Relaxed point defects in Li4Ta3NbO12 (R3)

Each is one defect in a periodic cell, named by the atoms that it adds and removes. Nearby atoms may have rearranged, and its site needn't be the most stable one. Unless it was free, the lattice is the bulk crystal's, which may come from another functional.

O in place of one Li atom (Li15Nb4O49Ta12, charge +3), loosely relaxed in r2SCAN:
80
Lattice="-10.2727 0 0 -5.1364 -8.8964 0 -5.1364 -2.9655 9.2128" pbc="T T T"
O -5.296 -8.685 0.224
O -12.269 -8.826 0.594
O -14.827 -7.62 0.587
O -9.197 -7.287 0.602
O -11.964 -6.207 0.622
O -6.774 -6.113 0.57
O -4.479 -4.452 0.595
O -9.625 -4.434 0.565
O -11.845 -2.792 0.581
O -6.675 -2.78 0.623
O -4.15 -1.653 0.578
O -6.536 -8.676 0.718
O -9.348 -1.798 0.661
Ta -10.276 -5.951 1.521
Ta -7.676 -1.474 1.6
Ta -5.276 -5.762 1.715
Ta -2.616 -1.698 1.71
Li -10.237 -2.975 2.196
Li -5.212 -2.896 2.221
Li -12.727 -7.446 2.299
Li -7.74 -7.361 2.312
O -8.588 -9.083 2.816
O -13.825 -5.831 2.819
O -11.219 -4.655 2.843
O -13.783 -9.062 2.864
O -10.861 -7.355 2.907
O -8.714 -5.741 2.883
O -6.077 -4.564 2.898
O -3.286 -2.981 2.882
O -8.353 -2.892 2.934
O -11.284 -1.324 2.894
O -6.139 -1.298 2.889
O -5.81 -7.309 2.959
Ta -10.209 -8.903 3.842
Ta -15.411 -8.877 3.851
Ta -12.827 -4.567 3.871
Ta -7.795 -4.424 3.917
Li -10.238 -5.996 4.493
Li -12.813 -10.366 4.573
Li -17.934 -10.384 4.679
Li -15.442 -5.959 4.7
O -9.601 -10.342 5.146
O -14.409 -4.3 5.146
O -11.893 -3.191 5.15
O -14.751 -10.334 5.18
O -16.957 -8.744 5.217
O -11.826 -8.711 5.17
O -14.478 -7.617 5.187
O -9.341 -7.648 5.204
O -12.147 -5.885 5.161
O -7.073 -5.892 5.194
O -9.29 -4.333 5.208
O -6.793 -3.176 5.189
Ta -12.822 -7.407 6.12
Ta -10.276 -2.965 6.117
Ta -5.131 -2.966 6.121
Ta -7.696 -7.413 6.163
Li -15.442 -8.843 6.747
Li -10.254 -8.864 6.826
Li -12.829 -4.447 6.861
Li -7.698 -4.444 6.893
O -16.27 -10.539 7.444
O -11.243 -10.512 7.37
O -13.583 -8.789 7.447
O -5.792 -4.405 7.43
O -13.787 -2.805 7.393
O -16.421 -7.283 7.5
O -11.301 -7.253 7.497
O -13.747 -6.115 7.462
O -8.617 -6.138 7.488
O -10.915 -4.36 7.504
O -8.682 -2.806 7.505
O -8.38 -8.86 7.552
Nb -12.877 -10.252 8.327
Nb -17.884 -10.43 8.351
Nb -15.415 -5.912 8.401
Nb -10.265 -5.914 8.431
Li -17.977 -7.476 9.16
Li -12.85 -7.313 9.16
Li -10.198 -2.988 9.192

O in place of one Li atom (Li15Nb4O49Ta12, charge -1), loosely relaxed in r2SCAN:
80
Lattice="-10.2727 0 0 -5.1364 -8.8964 0 -5.1364 -2.9655 9.2128" pbc="T T T"
Li -15.395 -8.878 0.022
O -7.247 -2.91 0.172
O -4.074 -1.557 0.45
O -4.386 -4.483 0.519
O -12.151 -8.906 0.607
O -14.389 -7.281 0.638
O -9.26 -7.253 0.623
O -11.914 -6.163 0.637
O -6.754 -6.11 0.624
O -9.657 -4.415 0.628
O -11.858 -2.827 0.63
O -6.999 -8.82 0.658
O -9.433 -1.644 0.664
O -6.159 -2.737 1.155
Ta -10.27 -5.947 1.592
Ta -5.1 -5.883 1.561
Ta -7.704 -1.471 1.6
Ta -2.592 -1.495 1.574
Li -12.829 -7.413 2.234
Li -7.661 -7.416 2.224
Li -10.275 -2.956 2.224
O -13.78 -9.108 2.866
O -8.631 -9.096 2.903
O -5.754 -7.38 2.916
O -13.811 -5.775 2.912
O -8.692 -5.789 2.928
O -11.176 -4.646 2.93
O -8.337 -2.953 2.882
O -3.132 -2.888 2.934
O -11.255 -1.323 2.934
O -10.915 -7.336 2.956
O -6.05 -4.771 2.961
O -6.271 -1.186 3.051
Ta -15.409 -8.898 3.859
Ta -10.262 -8.89 3.886
Ta -7.672 -4.46 3.853
Ta -12.838 -4.434 3.854
Li -5.129 -5.944 4.526
Li -2.546 -1.487 4.522
Li -12.792 -10.342 4.563
Li -10.266 -5.928 4.561
O -14.73 -10.328 5.226
O -9.592 -10.328 5.222
O -16.964 -8.739 5.216
O -14.465 -7.633 5.215
O -9.338 -7.601 5.238
O -12.181 -5.862 5.236
O -14.401 -4.296 5.206
O -9.257 -4.29 5.216
O -11.917 -3.163 5.231
O -6.775 -3.159 5.204
O -11.806 -8.732 5.28
O -7.041 -5.869 5.251
Ta -5.124 -2.967 6.143
Ta -12.821 -7.403 6.178
Ta -7.685 -7.408 6.173
Ta -10.264 -2.967 6.154
Li -10.274 -8.866 6.838
Li -12.81 -4.464 6.848
Li -7.714 -4.454 6.832
Li -15.374 -8.887 6.868
O -16.3 -10.582 7.523
O -11.145 -10.571 7.508
O -8.349 -8.86 7.509
O -16.434 -7.269 7.545
O -11.23 -7.26 7.475
O -13.813 -6.127 7.467
O -8.624 -6.128 7.503
O -10.898 -4.379 7.523
O -5.815 -4.369 7.507
O -13.832 -2.849 7.513
O -8.676 -2.804 7.492
O -13.462 -8.829 7.561
Nb -17.986 -10.39 8.462
Nb -12.794 -10.425 8.48
Nb -15.421 -5.882 8.491
Nb -10.253 -5.932 8.494
Li -15.394 -11.828 9.129
Li -13.011 -7.647 9.113
Li -17.911 -7.437 9.153

O in place of one Li atom (Li15Nb4O49Ta12, charge -3), loosely relaxed in r2SCAN:
80
Lattice="-10.2727 0 0 -5.1364 -8.8964 0 -5.1364 -2.9655 9.2128" pbc="T T T"
O -11.825 -2.721 0.537
O -12.168 -8.859 0.616
O -9.255 -7.199 0.555
O -11.915 -6.153 0.606
O -6.716 -6.109 0.568
O -9.673 -4.415 0.56
O -4.446 -4.364 0.649
O -6.685 -2.804 0.629
O -9.311 -1.725 0.573
O -4.182 -1.605 0.601
O -14.369 -7.202 0.651
O -7.137 -8.679 0.928
Ta -10.256 -5.947 1.538
Ta -5.135 -5.911 1.594
Ta -7.694 -1.476 1.56
Ta -2.564 -1.474 1.61
Li -12.802 -7.384 2.235
Li -10.278 -3.003 2.206
Li -7.732 -7.426 2.276
Li -5.1 -2.965 2.294
O -3.145 -2.91 2.845
O -13.75 -9.082 2.907
O -10.873 -7.382 2.916
O -5.772 -7.344 2.924
O -13.814 -5.771 2.912
O -8.69 -5.755 2.892
O -11.167 -4.648 2.919
O -6.067 -4.617 2.907
O -8.376 -2.907 2.905
O -11.21 -1.322 2.905
O -6.148 -1.339 2.915
O -8.609 -9.143 3.005
Ta -15.405 -8.872 3.876
Ta -10.266 -8.937 3.927
Ta -12.842 -4.471 3.911
Ta -7.717 -4.429 3.872
Li -10.312 -5.937 4.538
Li -7.69 -1.466 4.506
Li -2.671 -1.523 4.57
Li -15.385 -5.774 4.887
O -11.877 -8.681 5.142
O -7.121 -5.937 5.132
O -14.338 -4.036 5.059
O -14.718 -10.308 5.192
O -9.685 -10.333 5.213
O -16.997 -8.756 5.172
O -14.509 -7.574 5.232
O -9.269 -4.272 5.23
O -6.814 -3.169 5.195
O -11.872 -3.112 5.173
O -9.347 -7.623 5.256
O -12.241 -5.846 5.266
Ta -7.636 -7.431 6.189
Ta -10.274 -2.898 6.165
Ta -12.9 -7.495 6.256
Ta -5.254 -2.973 6.356
Li -10.161 -8.707 6.742
O -15.634 -5.04 6.709
Li -12.814 -4.525 6.82
Li -7.773 -4.376 6.889
O -11.046 -10.173 7.324
Li -15.321 -8.936 7.428
O -16.379 -10.565 7.505
O -13.385 -8.898 7.508
O -8.369 -8.85 7.51
O -11.188 -7.219 7.46
O -8.58 -6.099 7.511
O -10.914 -4.373 7.512
O -13.828 -2.899 7.495
O -8.805 -2.725 7.53
O -16.448 -7.325 7.577
O -13.614 -6.232 7.66
O -6.429 -3.462 7.946
Nb -15.399 -5.791 8.408
Nb -12.533 -10.621 8.469
Nb -18.081 -10.415 8.474
Nb -10.251 -5.918 8.466
Li -15.359 -11.776 9.119
Li -12.914 -7.48 9.132
Li -17.899 -7.402 9.187

O in place of one Li atom (Li15Nb4O49Ta12, charge +2, atomic moments summing to 0.9 μB), loosely relaxed in r2SCAN:
80
Lattice="-10.2727 0 0 -5.1364 -8.8964 0 -5.1364 -2.9655 9.2128" pbc="T T T"
O -5.326 -8.688 0.337
O -9.644 -4.484 0.539
O -12.261 -8.838 0.59
O -4.605 -7.555 0.559
O -9.213 -7.307 0.611
O -11.983 -6.219 0.634
O -6.822 -6.037 0.578
O -4.459 -4.454 0.593
O -11.823 -2.783 0.588
O -6.629 -2.79 0.641
O -9.273 -1.892 0.636
O -4.127 -1.638 0.57
O -6.659 -8.635 0.676
Ta -10.278 -5.962 1.517
Ta -7.694 -1.491 1.581
Ta -5.305 -5.757 1.683
Ta -2.591 -1.659 1.696
Li -10.223 -2.991 2.171
Li -5.199 -2.889 2.229
Li -12.738 -7.447 2.293
Li -7.747 -7.37 2.302
O -8.582 -9.083 2.839
O -13.836 -5.819 2.824
O -11.22 -4.659 2.842
O -13.776 -9.076 2.864
O -10.871 -7.364 2.919
O -5.806 -7.315 2.936
O -8.721 -5.75 2.89
O -6.073 -4.563 2.915
O -3.26 -2.959 2.876
O -8.346 -2.901 2.946
O -11.259 -1.321 2.89
O -6.129 -1.306 2.905
Ta -15.405 -8.877 3.842
Ta -10.218 -8.912 3.846
Ta -12.833 -4.559 3.855
Ta -7.794 -4.434 3.92
Li -10.244 -6.003 4.491
Li -7.671 -1.476 4.547
Li -17.941 -10.38 4.671
Li -15.437 -5.945 4.673
O -14.406 -4.29 5.147
O -14.745 -10.332 5.182
O -9.6 -10.344 5.165
O -16.95 -8.744 5.217
O -11.825 -8.715 5.172
O -9.338 -7.651 5.216
O -14.474 -7.606 5.176
O -12.152 -5.879 5.159
O -7.07 -5.898 5.193
O -9.293 -4.337 5.214
O -11.893 -3.184 5.155
O -6.794 -3.185 5.201
Ta -12.823 -7.41 6.119
Ta -10.276 -2.96 6.117
Ta -5.136 -2.966 6.136
Ta -7.69 -7.418 6.168
Li -10.249 -8.864 6.813
Li -15.435 -8.837 6.758
Li -12.826 -4.446 6.839
Li -7.694 -4.444 6.894
O -16.278 -10.539 7.45
O -11.251 -10.504 7.37
O -13.567 -8.789 7.443
O -13.737 -6.114 7.45
O -5.794 -4.405 7.436
O -13.795 -2.819 7.409
O -16.421 -7.283 7.504
O -11.284 -7.246 7.485
O -8.608 -6.137 7.493
O -10.912 -4.36 7.507
O -8.688 -2.797 7.5
O -8.376 -8.865 7.551
Nb -12.871 -10.26 8.344
Nb -17.897 -10.437 8.363
Nb -15.395 -5.901 8.407
Nb -10.263 -5.919 8.434
Li -17.957 -7.47 9.159
Li -12.864 -7.303 9.163
Li -10.208 -2.993 9.195

O in place of one Li atom (Li15Nb4O49Ta12, charge -2, atomic moments summing to 0.9 μB), loosely relaxed in r2SCAN:
80
Lattice="-10.2727 0 0 -5.1364 -8.8964 0 -5.1364 -2.9655 9.2128" pbc="T T T"
O -9.681 -4.421 0.544
O -12.176 -8.853 0.634
O -14.383 -7.192 0.637
O -9.307 -7.201 0.569
O -11.911 -6.135 0.603
O -6.764 -6.041 0.615
O -11.8 -2.762 0.614
O -9.304 -1.754 0.612
O -4.182 -1.613 0.594
O -7.121 -8.699 0.745
O -4.447 -4.363 0.659
O -6.674 -2.792 0.652
Ta -10.272 -5.903 1.567
Ta -5.14 -5.899 1.591
Ta -7.698 -1.474 1.591
Ta -2.545 -1.448 1.558
Li -10.282 -2.945 2.148
Li -12.804 -7.393 2.251
Li -7.708 -7.42 2.272
Li -5.093 -2.942 2.287
O -3.121 -2.882 2.809
O -13.75 -9.069 2.911
O -10.906 -7.36 2.948
O -5.765 -7.322 2.938
O -13.805 -5.753 2.906
O -8.688 -5.763 2.9
O -11.131 -4.611 2.914
O -6.058 -4.623 2.945
O -8.372 -2.907 2.924
O -11.229 -1.271 2.89
O -8.624 -9.109 2.967
O -6.145 -1.332 2.951
Ta -12.819 -4.422 3.846
Ta -15.398 -8.869 3.887
Ta -10.265 -8.909 3.919
Ta -7.726 -4.43 3.882
Li -12.798 -10.361 4.578
Li -10.293 -5.936 4.585
Li -5.146 -5.836 4.622
Li -2.654 -1.494 4.553
O -14.329 -3.951 4.921
O -14.708 -10.305 5.187
O -16.989 -8.738 5.183
O -11.87 -8.686 5.214
O -14.486 -7.547 5.206
O -7.144 -5.92 5.169
O -9.277 -4.263 5.245
O -6.817 -3.187 5.244
O -11.864 -3.103 5.175
O -9.695 -10.313 5.255
O -9.361 -7.624 5.26
O -12.247 -5.814 5.263
Ta -12.892 -7.411 6.218
Ta -7.668 -7.435 6.189
Ta -10.279 -2.874 6.173
Ta -5.18 -3.041 6.265
O -15.407 -5.072 6.511
Li -10.245 -8.866 6.765
Li -7.849 -4.42 6.817
Li -12.763 -4.51 6.853
O -11.154 -10.453 7.44
O -16.343 -10.577 7.541
O -8.367 -8.876 7.504
O -13.469 -8.83 7.545
O -11.208 -7.256 7.486
O -8.606 -6.126 7.518
O -10.895 -4.37 7.515
O -13.817 -2.908 7.48
O -8.706 -2.752 7.517
O -16.458 -7.245 7.586
Li -15.399 -8.868 7.673
O -13.599 -6.191 7.673
O -6.228 -4.085 7.858
Nb -15.406 -5.755 8.393
Nb -18.082 -10.429 8.492
Nb -12.733 -10.408 8.489
Nb -10.264 -5.929 8.47
Li -15.403 -11.813 9.16
Li -17.898 -7.375 9.2
Li -12.904 -7.362 9.165

O in place of one Ta atom (Li16Nb4O49Ta11, charge +1, atomic moments summing to 3.3 μB), loosely relaxed in r2SCAN:
80
Lattice="-10.2727 0 0 -5.1364 -8.8964 0 -5.1364 -2.9655 9.2128" pbc="T T T"
O -14.368 -7.266 0.632
O -9.322 -7.283 0.649
O -11.91 -6.053 0.597
O -6.768 -6.118 0.603
O -4.483 -4.404 0.599
O -11.865 -2.807 0.591
O -6.698 -2.818 0.614
O -4.229 -1.673 0.615
O -12.153 -8.837 0.662
O -7.119 -8.818 0.686
O -9.558 -4.407 0.651
O -9.339 -1.719 0.657
Ta -10.351 -5.913 1.564
Ta -5.078 -5.944 1.554
Ta -7.697 -1.486 1.558
Ta -2.591 -1.46 1.558
Li -12.876 -7.45 2.142
Li -7.673 -7.473 2.228
Li -5.151 -2.974 2.194
Li -10.2 -2.928 2.293
O -13.757 -5.784 2.812
O -13.756 -9.12 2.918
O -10.973 -7.333 2.893
O -5.768 -7.35 2.911
O -8.649 -5.842 2.902
O -11.09 -4.65 2.948
O -3.252 -2.932 2.947
O -11.289 -1.34 2.908
O -6.123 -1.323 2.923
O -8.658 -9.147 2.971
O -5.991 -4.654 2.965
O -8.274 -2.933 2.956
Ta -15.423 -8.903 3.832
Ta -10.338 -8.827 3.819
Ta -7.703 -4.551 3.81
Ta -12.822 -4.457 3.809
Li -12.901 -10.249 4.459
Li -2.554 -1.51 4.525
Li -5.178 -5.977 4.564
Li -10.241 -5.882 4.594
O -14.757 -10.308 5.201
O -16.977 -8.738 5.183
O -11.856 -8.713 5.194
O -9.352 -7.696 5.206
O -14.499 -7.621 5.195
O -12.173 -5.9 5.187
O -9.154 -4.234 5.21
O -11.888 -3.169 5.163
O -6.597 -2.798 5.223
O -9.793 -10.451 5.265
O -7.047 -5.827 5.264
O -14.198 -4.673 5.269
O -5.257 -2.786 5.258
Ta -12.868 -7.407 6.148
Ta -10.282 -2.946 6.137
Ta -7.697 -7.443 6.173
Li -15.43 -8.917 6.798
Li -7.718 -4.489 6.837
Li -12.976 -4.369 6.797
Li -10.254 -8.901 6.858
O -8.625 -2.818 7.448
O -16.267 -10.604 7.503
O -13.563 -8.801 7.52
O -8.342 -8.846 7.466
O -16.389 -7.293 7.492
O -11.306 -7.26 7.499
O -8.622 -6.16 7.492
O -13.752 -6.099 7.505
O -10.891 -4.385 7.477
O -13.815 -2.878 7.613
O -6.036 -4.412 7.811
O -11.124 -10.291 7.865
Nb -18.012 -10.47 8.401
Nb -10.288 -5.928 8.437
Nb -12.994 -10.349 8.503
Nb -15.353 -6.035 8.518
Li -5.134 -2.944 8.915
Li -7.748 -7.424 9.115
Li -12.77 -7.406 9.166
Li -10.328 -2.997 9.183

O in place of one Ta atom (Li16Nb4O49Ta11, charge +3, atomic moments summing to 1.6 μB), relaxed in r2SCAN:
80
Lattice="-10.2727 0 0 -5.1364 -8.8964 0 -5.1364 -2.9655 9.2128" pbc="T T T"
O -10.275 -5.938 0.412
Li -15.41 -8.903 0.483
O -12.211 -8.849 0.617
O -7.146 -8.783 0.626
O -14.323 -7.214 0.611
O -6.776 -6.142 0.612
O -4.465 -4.381 0.6
O -11.842 -2.792 0.61
O -6.711 -2.836 0.586
O -9.367 -1.806 0.635
O -4.245 -1.666 0.595
O -9.554 -7.089 0.682
O -11.628 -5.99 0.685
O -9.647 -4.748 0.694
Ta -5.122 -5.89 1.548
Ta -7.671 -1.526 1.557
Ta -2.625 -1.49 1.553
Li -12.863 -7.48 2.238
Li -7.651 -7.406 2.247
Li -5.134 -2.971 2.175
Li -10.309 -2.907 2.247
O -8.7 -9.017 2.823
O -13.734 -5.75 2.815
O -8.377 -3.005 2.844
O -13.787 -9.162 2.872
O -5.707 -7.342 2.888
O -6.009 -4.644 2.915
O -3.249 -2.872 2.922
O -6.155 -1.376 2.917
O -11.325 -1.266 2.879
O -11.148 -7.382 3.177
O -8.584 -5.965 3.177
O -11.097 -4.439 3.177
Ta -10.246 -8.989 3.899
Ta -15.408 -8.898 3.858
Ta -12.941 -4.43 3.892
Ta -7.634 -4.383 3.9
Li -10.278 -5.927 4.339
Li -12.883 -10.332 4.514
Li -5.196 -6.001 4.532
Li -12.757 -1.493 4.527
O -9.562 -10.363 5.189
O -14.757 -10.317 5.204
O -16.969 -8.747 5.2
O -11.852 -8.719 5.174
O -14.505 -7.619 5.207
O -7.072 -5.897 5.188
O -14.476 -4.325 5.176
O -11.907 -3.169 5.183
O -6.789 -3.104 5.19
O -9.356 -7.699 5.258
O -12.27 -5.836 5.261
O -9.204 -4.252 5.256
Ta -10.246 -2.956 6.15
Ta -5.136 -2.964 6.118
Ta -7.713 -7.456 6.162
Ta -12.871 -7.394 6.154
Li -15.404 -8.898 6.803
Li -7.804 -4.461 6.834
Li -10.221 -8.81 6.869
Li -12.779 -4.541 6.857
O -11.106 -10.516 7.44
O -5.881 -4.358 7.444
O -13.823 -2.923 7.44
O -16.315 -10.567 7.528
O -13.502 -8.836 7.541
O -16.406 -7.275 7.535
O -11.296 -7.271 7.497
O -8.599 -6.149 7.504
O -10.914 -4.362 7.513
O -8.713 -2.766 7.545
O -8.309 -8.857 7.558
O -13.791 -6.163 7.555
Nb -18.027 -10.512 8.381
Nb -12.709 -10.37 8.379
Nb -10.272 -5.935 8.417
Nb -15.491 -5.82 8.383
Li -12.757 -7.455 9.088
Li -7.719 -7.319 9.101
Li -10.353 -3.03 9.093

O in place of one Ta atom (Li16Nb4O49Ta11, charge -1), loosely relaxed in r2SCAN:
80
Lattice="-10.2727 0 0 -5.1364 -8.8964 0 -5.1364 -2.9655 9.2128" pbc="T T T"
O -14.423 -7.254 0.594
O -11.937 -6.08 0.618
O -4.491 -4.399 0.622
O -6.718 -2.811 0.61
O -9.359 -1.693 0.637
O -4.22 -1.681 0.626
O -12.153 -8.836 0.667
O -7.079 -8.844 0.662
O -9.307 -7.27 0.681
O -6.834 -6.076 0.702
O -9.582 -4.393 0.661
O -11.87 -2.862 0.69
Ta -10.314 -5.894 1.508
Ta -5.133 -5.946 1.544
Ta -7.72 -1.479 1.548
Ta -2.565 -1.478 1.564
Li -12.864 -7.41 2.138
Li -7.729 -7.445 2.163
Li -10.266 -2.989 2.223
Li -5.148 -2.963 2.218
O -13.794 -5.794 2.842
O -13.756 -9.108 2.92
O -5.781 -7.357 2.923
O -10.975 -7.345 2.91
O -8.687 -5.834 2.939
O -11.285 -1.335 2.938
O -6.137 -1.308 2.892
O -8.652 -9.14 2.976
O -11.121 -4.683 2.968
O -6.008 -4.648 2.972
O -8.283 -2.927 2.968
O -3.246 -2.912 2.961
Ta -10.347 -8.824 3.817
Ta -7.717 -4.555 3.825
Ta -12.859 -4.465 3.844
Ta -15.415 -8.891 3.854
Li -12.856 -10.28 4.459
Li -10.29 -5.871 4.527
Li -12.767 -1.539 4.498
Li -5.153 -5.911 4.564
O -6.462 -2.895 5.139
O -14.729 -10.306 5.209
O -11.821 -8.75 5.227
O -16.971 -8.749 5.201
O -9.352 -7.707 5.213
O -14.491 -7.618 5.198
O -12.183 -5.902 5.211
O -7.056 -5.862 5.24
O -14.298 -4.475 5.18
O -9.121 -4.217 5.24
O -11.854 -3.178 5.183
O -4.558 -1.702 5.15
O -5.205 -2.813 5.592
Ta -12.874 -7.404 6.193
Ta -7.693 -7.446 6.195
Ta -10.253 -2.925 6.181
Li -13.04 -4.399 6.739
Li -15.406 -8.888 6.879
Li -10.295 -8.919 6.89
Li -7.682 -4.437 6.885
O -16.272 -10.568 7.497
O -8.384 -8.858 7.46
O -13.534 -8.804 7.521
O -16.434 -7.307 7.513
O -11.282 -7.273 7.511
O -13.752 -6.126 7.49
O -8.627 -6.143 7.493
O -10.907 -4.393 7.486
O -8.681 -2.826 7.504
O -5.926 -4.463 7.633
O -13.735 -2.885 7.615
O -11.194 -10.414 7.659
Nb -17.999 -10.44 8.42
Nb -15.447 -5.882 8.442
Nb -10.29 -5.922 8.446
Nb -12.81 -10.356 8.456
Li -5.143 -2.945 8.676
Li -15.379 -11.831 9.203
Li -12.872 -7.398 9.179
Li -7.723 -7.426 9.184

O in place of one Ta atom (Li16Nb4O49Ta11, charge -3), loosely relaxed in r2SCAN:
80
Lattice="-10.2727 0 0 -5.1364 -8.8964 0 -5.1364 -2.9655 9.2128" pbc="T T T"
Li -10.215 -8.861 0.023
O -14.423 -7.257 0.595
O -11.914 -6.082 0.623
O -4.484 -4.403 0.623
O -6.733 -2.807 0.593
O -9.357 -1.661 0.6
O -4.219 -1.701 0.646
O -7.084 -8.87 0.681
O -12.148 -8.828 0.667
O -9.281 -7.262 0.725
O -6.821 -6.075 0.721
O -9.574 -4.396 0.653
O -11.854 -2.878 0.683
Ta -7.725 -1.477 1.54
Ta -10.305 -5.871 1.571
Ta -5.112 -5.95 1.564
Ta -2.559 -1.511 1.583
Li -12.822 -7.413 2.141
Li -7.744 -7.416 2.181
Li -10.291 -3.016 2.23
Li -5.099 -2.951 2.352
O -13.765 -5.815 2.795
O -13.771 -9.111 2.919
O -10.967 -7.369 2.898
O -5.775 -7.353 2.942
O -8.358 -2.935 2.869
O -11.261 -1.341 2.929
O -6.153 -1.323 2.885
O -8.647 -9.139 2.957
O -8.664 -5.784 2.975
O -11.087 -4.692 2.975
O -5.999 -4.627 2.967
O -3.207 -2.922 2.983
Ta -10.33 -8.867 3.831
Ta -7.673 -4.438 3.847
Ta -15.424 -8.901 3.875
Ta -12.89 -4.514 3.922
Li -12.882 -10.269 4.524
Li -10.195 -5.864 4.475
Li -5.149 -5.927 4.617
Li -2.677 -1.58 4.565
O -5.318 -2.825 5.083
O -9.864 -10.382 5.223
O -14.757 -10.305 5.228
O -16.991 -8.737 5.198
O -11.889 -8.725 5.185
O -9.341 -7.701 5.202
O -14.483 -7.621 5.215
O -11.975 -5.967 5.2
O -7.054 -5.856 5.236
O -14.167 -4.692 5.201
O -9.153 -4.204 5.242
O -11.877 -3.171 5.219
O -6.816 -2.927 5.175
Ta -12.823 -7.362 6.154
Ta -7.702 -7.409 6.19
Ta -10.268 -2.945 6.202
Li -13.113 -4.382 6.749
Li -7.522 -4.19 6.744
Li -10.266 -9.132 6.784
Li -15.369 -8.877 6.869
O -16.277 -10.539 7.503
O -13.51 -8.802 7.528
O -8.381 -8.837 7.48
O -16.416 -7.311 7.501
O -11.261 -7.298 7.524
O -13.717 -6.133 7.521
O -8.625 -6.13 7.494
O -10.917 -4.393 7.511
O -5.898 -4.476 7.627
O -13.73 -2.857 7.609
O -8.727 -2.815 7.554
O -11.209 -10.462 7.707
Nb -17.993 -10.416 8.424
Nb -15.43 -5.896 8.437
Nb -12.827 -10.34 8.482
Nb -10.283 -5.941 8.453
Li -5.138 -2.959 8.641
Li -12.868 -7.407 9.148
Li -17.98 -7.435 9.206

O in place of one Ta atom (Li16Nb4O49Ta11, charge -5), loosely relaxed in r2SCAN:
80
Lattice="-10.2727 0 0 -5.1364 -8.8964 0 -5.1364 -2.9655 9.2128" pbc="T T T"
Li -7.701 -4.476 0.035
O -11.22 -6.346 0.075
Li -10.301 -8.789 0.164
O -6.922 -8.916 0.625
O -9.042 -7.504 0.603
O -14.509 -7.299 0.616
O -6.762 -6.077 0.611
O -4.49 -4.398 0.636
O -9.474 -4.168 0.577
O -11.863 -2.811 0.614
O -6.714 -2.778 0.61
O -4.203 -1.656 0.611
O -9.333 -1.56 0.629
O -12.166 -8.832 0.687
O -12.378 -5.95 0.861
Ta -5.154 -5.942 1.592
Ta -7.728 -1.467 1.61
Ta -2.529 -1.465 1.573
Li -7.879 -7.384 2.148
Li -10.186 -3.201 2.145
Li -12.757 -7.327 2.304
Li -5.118 -2.967 2.282
O -13.751 -9.072 2.933
O -8.608 -9.116 2.927
O -5.798 -7.378 2.925
O -5.995 -4.613 2.941
O -8.341 -2.904 2.918
O -3.259 -2.898 2.923
O -11.265 -1.332 2.937
O -11.037 -7.537 2.987
O -13.88 -5.796 2.961
O -8.469 -5.824 2.966
O -11.243 -4.483 2.955
O -6.128 -1.393 2.96
Li -10.238 -5.94 3.256
Ta -15.412 -8.897 3.897
Ta -10.277 -8.911 3.892
Ta -7.696 -4.471 3.884
Ta -12.815 -4.433 3.85
Li -15.342 -5.855 4.562
Li -7.65 -1.521 4.583
Li -2.604 -1.5 4.578
O -14.722 -10.36 5.145
O -16.976 -8.738 5.203
O -14.474 -7.608 5.184
O -9.309 -7.65 5.219
O -12.226 -5.91 5.186
O -9.221 -4.286 5.186
O -11.931 -3.173 5.218
O -9.582 -10.321 5.288
O -11.832 -8.791 5.291
O -6.98 -5.858 5.277
O -14.384 -4.27 5.27
O -6.739 -3.152 5.255
Ta -10.255 -2.964 6.137
Ta -12.839 -7.398 6.162
Ta -7.695 -7.398 6.159
Ta -5.121 -2.96 6.277
Li -10.267 -8.958 6.837
Li -12.872 -4.378 6.768
Li -7.599 -4.423 6.819
O -16.328 -10.689 7.384
Li -15.494 -8.928 7.439
O -13.71 -6.08 7.432
O -8.654 -2.853 7.41
O -13.546 -8.81 7.533
O -8.331 -8.812 7.516
O -11.263 -7.284 7.529
O -16.411 -7.241 7.499
O -8.599 -6.124 7.527
O -10.927 -4.444 7.461
O -11.112 -10.566 7.566
O -5.757 -4.337 7.565
O -13.767 -2.806 7.552
Nb -12.924 -10.388 8.5
Nb -15.325 -6.013 8.539
Nb -10.282 -5.917 8.465
Nb -17.943 -10.301 8.581
Li -5.132 -2.958 9.07
Li -7.752 -7.298 9.154
